Relaxed structures: Pnma HfSi(110) on R-3m LiRhO2(0001)

2 cells of HfSi(110) on 10 of LiRhO2(0001), with [001] along [10-10]; the film is strained by +0.7% and −3.0% in the plane and +0.7% along its normal. The learned potential PET-MAD placed the film on the substrate, for up to three pairs of terminations. DFT then relaxed up to 6 Å on each side of the interface, with the rest of the substrate held and the rest of the film rigid, and the same atoms of each slab alone.

The interface (28 Hf, 40 Li, 80 O, 40 Rh and 28 Si atoms), relaxed in r2SCAN+rVV10:
216
Lattice="0 5.2556 0 -15.1716 0 0 0 0 43.2" pbc="T T F"
Li -12.137 3.55 6.586
Li -9.103 3.55 6.586
Li -6.069 3.55 6.586
Li -3.034 3.55 6.586
Li 0 3.55 6.586
O -13.656 2.678 7.359
O -10.621 2.678 7.359
O -7.587 2.678 7.359
O -4.553 2.678 7.359
O -1.518 2.678 7.359
O -12.139 5.221 7.429
O -9.104 5.221 7.429
O -6.07 5.221 7.429
O -3.035 5.221 7.429
O -0.001 5.221 7.429
Rh -12.139 1.746 8.448
Rh -9.104 1.746 8.448
Rh -6.07 1.746 8.448
Rh -3.036 1.746 8.448
Rh -0.002 1.746 8.448
Rh -13.656 4.392 8.52
Rh -10.622 4.392 8.52
Rh -7.587 4.392 8.52
Rh -4.553 4.392 8.52
Rh -1.519 4.392 8.52
O -13.657 0.913 9.553
O -10.623 0.913 9.553
O -7.589 0.913 9.553
O -4.554 0.913 9.553
O -1.52 0.913 9.553
O -12.138 3.472 9.585
O -9.104 3.472 9.585
O -6.07 3.472 9.585
O -3.035 3.472 9.585
O -0.001 3.472 9.585
Li -13.651 2.633 10.797
Li -10.617 2.633 10.797
Li -7.582 2.633 10.797
Li -4.548 2.633 10.797
Li -1.514 2.633 10.797
Li -15.166 5.253 10.815
Li -12.132 5.253 10.815
Li -9.098 5.253 10.815
Li -6.063 5.253 10.815
Li -3.029 5.253 10.815
O -12.137 1.752 12.033
O -9.103 1.752 12.033
O -6.069 1.752 12.033
O -3.034 1.752 12.033
O 0 1.752 12.033
O -13.654 4.38 12.033
O -10.62 4.38 12.033
O -7.586 4.38 12.033
O -4.551 4.38 12.033
O -1.517 4.38 12.033
Rh -13.654 0.876 13.118
Rh -10.62 0.876 13.118
Rh -7.586 0.876 13.118
Rh -4.551 0.876 13.118
Rh -1.517 0.876 13.118
Rh -12.137 3.504 13.118
Rh -9.103 3.504 13.118
Rh -6.069 3.504 13.118
Rh -3.034 3.504 13.118
Rh 0 3.504 13.118
O -12.137 0 14.203
O -9.103 0 14.203
O -6.069 0 14.203
O -3.034 0 14.203
O 0 0 14.203
O -13.654 2.628 14.203
O -10.62 2.628 14.203
O -7.586 2.628 14.203
O -4.551 2.628 14.203
O -1.517 2.628 14.203
Li -12.137 1.752 15.447
Li -9.103 1.752 15.447
Li -6.069 1.752 15.447
Li -3.034 1.752 15.447
Li 0 1.752 15.447
Li -13.654 4.38 15.447
Li -10.62 4.38 15.447
Li -7.586 4.38 15.447
Li -4.551 4.38 15.447
Li -1.517 4.38 15.447
O -13.654 0.876 16.69
O -10.62 0.876 16.69
O -7.586 0.876 16.69
O -4.551 0.876 16.69
O -1.517 0.876 16.69
O -12.137 3.504 16.69
O -9.103 3.504 16.69
O -6.069 3.504 16.69
O -3.034 3.504 16.69
O 0 3.504 16.69
Rh -12.137 0 17.775
Rh -9.103 0 17.775
Rh -6.069 0 17.775
Rh -3.034 0 17.775
Rh 0 0 17.775
Rh -13.654 2.628 17.775
Rh -10.62 2.628 17.775
Rh -7.586 2.628 17.775
Rh -4.551 2.628 17.775
Rh -1.517 2.628 17.775
O -12.137 1.752 18.86
O -9.103 1.752 18.86
O -6.069 1.752 18.86
O -3.034 1.752 18.86
O 0 1.752 18.86
O -13.654 4.38 18.86
O -10.62 4.38 18.86
O -7.586 4.38 18.86
O -4.551 4.38 18.86
O -1.517 4.38 18.86
Li -13.635 0.884 20.085
Li -10.612 0.867 20.072
Li -7.566 0.86 20.114
Li -4.517 0.851 20.128
Li -1.497 0.857 20.124
Li -15.149 3.495 20.115
Li -12.154 3.523 20.078
Li -9.078 3.492 20.106
Li -6.083 3.508 20.125
Li -2.978 3.494 20.139
O -13.655 2.638 21.275
O -10.53 2.58 21.292
O -12.102 5.217 21.269
O -9.024 5.226 21.348
O -4.484 2.553 21.425
O -7.52 2.662 21.382
O -1.505 2.659 21.389
O -15.16 5.243 21.363
O -6.022 5.219 21.407
O -2.987 5.233 21.408
Rh -12.098 1.72 22.333
Rh -9.071 1.721 22.411
Rh -15.114 1.75 22.419
Rh -13.607 4.377 22.394
Rh -10.584 4.365 22.378
Rh -6.013 1.718 22.485
Rh -2.984 1.713 22.499
Rh -7.546 4.38 22.477
Rh -4.502 4.36 22.5
Rh -1.47 4.384 22.488
O -10.61 0.868 23.373
O -12.077 3.447 23.408
O -13.619 0.873 23.451
O -4.513 0.857 23.516
O -15.087 3.505 23.479
O -9.133 3.47 23.471
O -6.012 3.465 23.526
O -3 3.454 23.562
O -1.279 0.866 23.738
O -7.566 0.871 23.772
Li -13.422 2.569 24.343
Li -7.653 2.78 24.277
Li -1.469 2.774 24.419
Li -10.662 2.521 24.456
Li -4.51 2.59 24.682
Hf -0.366 0.482 25.734
Hf -7.717 0.518 25.911
Si -14.665 3.115 26.348
Si -10.275 0.65 26.512
Si -6.835 3.163 26.459
Si -2.82 0.626 26.561
Hf -2.009 3.143 27.222
Hf -9.47 3.18 27.17
Hf -12.463 1.851 27.62
Hf -4.885 1.829 27.751
Si -11.725 4.44 27.809
Si -4.201 4.424 27.88
Si -15.03 1.717 28.241
Si -7.429 1.771 28.326
Hf -14.232 4.433 28.715
Hf -6.663 4.474 28.807
Hf -9.568 0.506 29.243
Hf -1.983 0.49 29.252
Si -8.806 3.188 29.71
Si -1.203 3.173 29.704
Si -12.09 0.531 29.944
Si -4.493 0.527 30.009
Hf -11.348 3.132 30.374
Hf -3.751 3.139 30.41
Hf -14.238 1.799 30.877
Hf -6.652 1.811 30.916
Si -13.478 4.367 31.336
Si -5.887 4.367 31.368
Si -9.204 1.759 31.634
Si -1.618 1.759 31.634
Hf -8.457 4.446 32.043
Hf -0.871 4.446 32.043
Hf -11.336 0.491 32.591
Hf -3.75 0.491 32.591
Si -10.59 3.159 33.002
Si -3.004 3.159 33.002
Si -13.87 0.555 33.242
Si -6.284 0.555 33.242
Hf -13.11 3.107 33.725
Hf -5.524 3.107 33.725
Hf -8.415 1.826 34.197
Hf -0.829 1.826 34.197
Si -7.668 4.419 34.597
Si -0.082 4.419 34.597
Si -10.898 1.775 35.104
Si -3.312 1.775 35.104
Hf -10.183 4.435 35.321
Hf -2.597 4.435 35.321
Hf -13.107 0.479 35.777
Hf -5.521 0.479 35.777
Si -12.312 3.181 36.429
Si -4.726 3.181 36.429
Si -8.07 0.411 36.659
Si -0.484 0.411 36.659
Hf -14.891 3.05 36.769
Hf -7.306 3.05 36.769

The strained slab of Pnma HfSi(110) alone (28 Hf and 28 Si atoms), relaxed in r2SCAN+rVV10:
56
Lattice="0 5.2556 0 -15.1716 0 0 0 0 24" pbc="T T F"
Hf -7.627 0.4 6.703
Hf -0.041 0.4 6.703
Si -14.397 3.011 6.805
Si -6.811 3.011 6.805
Si -10.182 0.553 7.028
Si -2.596 0.553 7.028
Hf -9.37 3.08 7.68
Hf -1.785 3.08 7.68
Hf -12.312 1.79 8.157
Hf -4.726 1.79 8.157
Si -11.585 4.377 8.367
Si -3.999 4.377 8.367
Si -14.831 1.766 8.873
Si -7.245 1.766 8.873
Hf -14.081 4.429 9.266
Hf -6.495 4.429 9.266
Hf -9.396 0.464 9.758
Hf -1.81 0.464 9.758
Si -8.642 3.153 10.222
Si -1.056 3.153 10.222
Si -11.919 0.503 10.484
Si -4.333 0.503 10.484
Hf -11.178 3.101 10.902
Hf -3.592 3.101 10.902
Hf -14.069 1.776 11.429
Hf -6.483 1.776 11.429
Si -13.313 4.337 11.858
Si -5.727 4.337 11.858
Si -9.037 1.727 12.149
Si -1.451 1.727 12.149
Hf -8.29 4.414 12.557
Hf -0.704 4.414 12.557
Hf -11.169 0.46 13.105
Hf -3.583 0.46 13.105
Si -10.423 3.127 13.516
Si -2.837 3.127 13.516
Si -13.703 0.523 13.756
Si -6.117 0.523 13.756
Hf -12.943 3.075 14.239
Hf -5.357 3.075 14.239
Hf -8.248 1.794 14.712
Hf -0.662 1.794 14.712
Si -15.086 4.387 15.112
Si -7.501 4.387 15.112
Si -10.731 1.743 15.618
Si -3.145 1.743 15.618
Hf -10.016 4.403 15.835
Hf -2.43 4.403 15.835
Hf -12.94 0.447 16.291
Hf -5.354 0.447 16.291
Si -12.145 3.149 16.943
Si -4.559 3.149 16.943
Si -7.903 0.379 17.174
Si -0.317 0.379 17.174
Hf -14.724 3.018 17.284
Hf -7.138 3.018 17.284

The interface (28 Hf, 40 Li, 80 O, 40 Rh and 28 Si atoms), relaxed in r2SCAN+rVV10:
216
Lattice="0 5.2556 0 -15.1716 0 0 0 0 43.2" pbc="T T F"
Li -12.137 3.55 6.586
Li -9.103 3.55 6.586
Li -6.069 3.55 6.586
Li -3.034 3.55 6.586
Li 0 3.55 6.586
O -13.656 2.678 7.359
O -10.621 2.678 7.359
O -7.587 2.678 7.359
O -4.553 2.678 7.359
O -1.518 2.678 7.359
O -12.139 5.221 7.429
O -9.104 5.221 7.429
O -6.07 5.221 7.429
O -3.035 5.221 7.429
O -0.001 5.221 7.429
Rh -12.139 1.746 8.448
Rh -9.104 1.746 8.448
Rh -6.07 1.746 8.448
Rh -3.036 1.746 8.448
Rh -0.002 1.746 8.448
Rh -13.656 4.392 8.519
Rh -10.622 4.392 8.519
Rh -7.587 4.392 8.519
Rh -4.553 4.392 8.519
Rh -1.519 4.392 8.519
O -13.657 0.913 9.552
O -10.623 0.913 9.552
O -7.589 0.913 9.552
O -4.554 0.913 9.552
O -1.52 0.913 9.552
O -12.138 3.472 9.585
O -9.104 3.472 9.585
O -6.07 3.472 9.585
O -3.035 3.472 9.585
O -0.001 3.472 9.585
Li -13.651 2.633 10.797
Li -10.617 2.633 10.797
Li -7.582 2.633 10.797
Li -4.548 2.633 10.797
Li -1.514 2.633 10.797
Li -15.166 5.253 10.815
Li -12.132 5.253 10.815
Li -9.098 5.253 10.815
Li -6.063 5.253 10.815
Li -3.029 5.253 10.815
O -12.137 1.752 12.033
O -9.103 1.752 12.033
O -6.069 1.752 12.033
O -3.034 1.752 12.033
O 0 1.752 12.033
O -13.654 4.38 12.033
O -10.62 4.38 12.033
O -7.586 4.38 12.033
O -4.551 4.38 12.033
O -1.517 4.38 12.033
Rh -13.654 0.876 13.118
Rh -10.62 0.876 13.118
Rh -7.586 0.876 13.118
Rh -4.551 0.876 13.118
Rh -1.517 0.876 13.118
Rh -12.137 3.504 13.118
Rh -9.103 3.504 13.118
Rh -6.069 3.504 13.118
Rh -3.034 3.504 13.118
Rh 0 3.504 13.118
O -12.137 0 14.203
O -9.103 0 14.203
O -6.069 0 14.203
O -3.034 0 14.203
O 0 0 14.203
O -13.654 2.628 14.203
O -10.62 2.628 14.203
O -7.586 2.628 14.203
O -4.551 2.628 14.203
O -1.517 2.628 14.203
Li -12.137 1.752 15.446
Li -9.103 1.752 15.446
Li -6.069 1.752 15.446
Li -3.034 1.752 15.446
Li 0 1.752 15.446
Li -13.654 4.38 15.446
Li -10.62 4.38 15.446
Li -7.586 4.38 15.446
Li -4.551 4.38 15.446
Li -1.517 4.38 15.446
O -13.654 0.876 16.69
O -10.62 0.876 16.69
O -7.586 0.876 16.69
O -4.551 0.876 16.69
O -1.517 0.876 16.69
O -12.137 3.504 16.69
O -9.103 3.504 16.69
O -6.069 3.504 16.69
O -3.034 3.504 16.69
O 0 3.504 16.69
Rh -12.137 0 17.775
Rh -9.103 0 17.775
Rh -6.069 0 17.775
Rh -3.034 0 17.775
Rh 0 0 17.775
Rh -13.654 2.628 17.775
Rh -10.62 2.628 17.775
Rh -7.586 2.628 17.775
Rh -4.551 2.628 17.775
Rh -1.517 2.628 17.775
O -12.137 1.752 18.86
O -9.103 1.752 18.86
O -6.069 1.752 18.86
O -3.034 1.752 18.86
O 0 1.752 18.86
O -13.654 4.38 18.86
O -10.62 4.38 18.86
O -7.586 4.38 18.86
O -4.551 4.38 18.86
O -1.517 4.38 18.86
Li -1.532 0.904 20.02
Li 0.001 3.527 20.019
Li -13.638 0.885 20.054
Li -4.573 0.851 20.117
Li -12.137 3.488 20.115
Li -3.035 3.521 20.052
Li -10.603 0.842 20.165
Li -7.572 0.862 20.213
Li -9.112 3.489 20.204
Li -6.063 3.471 20.184
O -1.561 2.63 21.14
O -15.122 5.226 21.137
O -3.095 0.007 21.253
O -13.556 2.605 21.268
O -4.634 2.659 21.426
O -12.068 5.244 21.404
O -6.066 0.003 21.494
O -10.575 2.637 21.505
O -9.096 5.246 21.498
O -7.559 2.581 21.553
Rh -0.006 1.725 22.199
Rh -1.496 4.372 22.211
Rh -3.014 1.762 22.331
Rh -13.677 4.375 22.335
Rh -12.153 1.731 22.491
Rh -4.494 4.405 22.482
Rh -9.107 1.716 22.633
Rh -6.028 1.73 22.623
Rh -10.621 4.384 22.567
Rh -7.566 4.385 22.606
O -1.48 0.856 23.298
O -0.071 3.448 23.289
O -13.782 0.861 23.352
O -2.879 3.492 23.387
O -4.338 0.914 23.636
O -12.265 3.535 23.596
O -9.087 3.484 23.633
O -5.966 3.538 23.672
O -7.552 0.831 23.785
O -10.719 0.902 23.786
Li -14.107 2.413 24.3
Li -1.486 2.443 24.43
Li -2.358 4.882 24.512
Li -7.743 2.557 24.607
Li -9.954 4.088 25.08
Si -5.156 3.902 25.295
Si -12.491 4.007 25.385
Hf -11.604 1.289 25.726
Hf -4.378 1.291 25.758
Hf -7.149 0.127 26.307
Hf -14.588 0.03 26.424
Si -13.88 2.601 26.672
Si -6.45 2.665 26.745
Si -2.03 0.096 26.913
Si -9.602 0.089 27.092
Hf -1.244 2.739 27.539
Hf -8.886 2.727 27.644
Hf -4.187 4.04 27.94
Hf -11.745 4.002 27.99
Si -11.039 1.454 28.422
Si -3.429 1.487 28.357
Si -14.28 4.069 28.733
Si -6.72 4.115 28.715
Hf -13.553 1.397 29.142
Hf -5.957 1.422 29.133
Hf -1.285 0.099 29.599
Hf -8.858 0.121 29.669
Si -8.089 2.681 30.122
Si -0.523 2.666 30.09
Si -3.822 0.05 30.341
Si -11.41 0.041 30.375
Hf -10.647 2.73 30.79
Hf -3.07 2.735 30.764
Hf -13.567 4.061 31.317
Hf -5.981 4.061 31.317
Si -12.804 1.496 31.738
Si -5.218 1.496 31.738
Si -8.521 4.131 32.011
Si -0.935 4.131 32.011
Hf -7.757 1.435 32.469
Hf -0.171 1.435 32.469
Hf -10.657 0.138 32.984
Hf -3.071 0.138 32.984
Si -9.897 2.731 33.378
Si -2.312 2.731 33.378
Si -13.199 0.089 33.656
Si -5.613 0.089 33.656
Hf -12.43 2.783 34.098
Hf -4.844 2.783 34.098
Hf -7.714 4.052 34.548
Hf -0.129 4.052 34.548
Si -14.542 1.459 35.175
Si -6.956 1.459 35.175
Si -10.163 4.063 35.531
Si -2.577 4.063 35.531
Hf -9.537 1.406 35.637
Hf -1.951 1.406 35.637
Hf -12.365 0.113 36.136
Hf -4.779 0.113 36.136
Si -11.709 2.74 36.76
Si -4.123 2.74 36.76

The strained slab of Pnma HfSi(110) alone (28 Hf and 28 Si atoms), relaxed in r2SCAN+rVV10:
56
Lattice="0 5.2556 0 -15.1716 0 0 0 0 25.6" pbc="T T F"
Si -12.437 3.971 7.09
Si -4.851 3.971 7.09
Hf -11.773 1.348 7.71
Hf -4.187 1.348 7.71
Hf -14.589 0.053 8.2
Hf -7.003 0.053 8.2
Si -13.985 2.642 8.288
Si -6.399 2.642 8.288
Si -9.58 0.005 8.667
Si -1.994 0.005 8.667
Hf -8.825 2.672 9.298
Hf -1.24 2.671 9.298
Hf -11.72 3.959 9.733
Hf -4.134 3.959 9.732
Si -10.946 1.4 10.181
Si -3.36 1.4 10.181
Si -14.253 4.011 10.463
Si -6.667 4.011 10.463
Hf -13.494 1.354 10.866
Hf -5.908 1.354 10.866
Hf -8.812 0.047 11.374
Hf -1.226 0.047 11.374
Si -8.048 2.607 11.844
Si -0.463 2.607 11.844
Si -11.354 5.241 12.111
Si -3.769 5.241 12.111
Hf -10.598 2.675 12.527
Hf -3.013 2.675 12.527
Hf -13.513 4.002 13.056
Hf -5.928 4.002 13.056
Si -12.75 1.438 13.478
Si -5.164 1.438 13.478
Si -8.467 4.072 13.751
Si -0.881 4.072 13.751
Hf -7.703 1.377 14.209
Hf -0.117 1.377 14.209
Hf -10.603 0.08 14.724
Hf -3.018 0.08 14.724
Si -9.844 2.672 15.118
Si -2.258 2.672 15.118
Si -13.145 0.03 15.396
Si -5.56 0.03 15.396
Hf -12.376 2.724 15.838
Hf -4.79 2.724 15.838
Hf -7.661 3.993 16.288
Hf -0.075 3.993 16.288
Si -14.488 1.4 16.915
Si -6.902 1.4 16.915
Si -10.11 4.004 17.271
Si -2.524 4.004 17.271
Hf -9.483 1.348 17.377
Hf -1.898 1.348 17.377
Hf -12.312 0.054 17.876
Hf -4.726 0.054 17.876
Si -11.656 2.681 18.5
Si -4.07 2.681 18.5
